Relaxed surfaces of ZrTe2 (P63mc)

Miller indices refer to the conventional cell with roughly a = 4.0 Å, c = 27.2 Å. A slab's termination, or an adsorbate's site, needn't be the most stable one. Unless it was free, the lattice is the bulk crystal's, which may come from another functional.

A (0001) slab (8 Te and 4 Zr atoms), relaxed in r2SCAN+rVV10 with the first 6 atoms held:
12
Lattice="3.9896 0 0 -1.9948 3.4551 0 0 0 38.9064" pbc="T T F"
Te 1.995 1.152 14.242
Zr 0 2.303 16.008
Te 0 0 17.785
Te 0 2.303 21.122
Zr 1.995 1.152 22.891
Te 0 0 24.662
Te 1.995 1.152 7.482
Zr 0 2.303 9.257
Te 0 0 11.025
Te 0 2.303 27.883
Zr 1.995 1.152 29.651
Te 0 0 31.426

A (0001) slab (8 Te and 4 Zr atoms), relaxed in r2SCAN+rVV10 with the first 6 atoms held:
12
Lattice="3.9896 0 0 -1.9948 3.4551 0 0 0 39.0415" pbc="T T F"
Te 0 2.303 14.379
Zr 1.995 1.152 16.149
Te 0 0 17.92
Te 0 2.303 21.122
Zr 1.995 1.152 22.887
Te 0 0 24.664
Te 1.995 1.152 7.482
Zr 0 2.303 9.253
Te 0 0 11.027
Te 1.995 1.152 28.012
Zr 0 2.303 29.779
Te 0 0 31.554
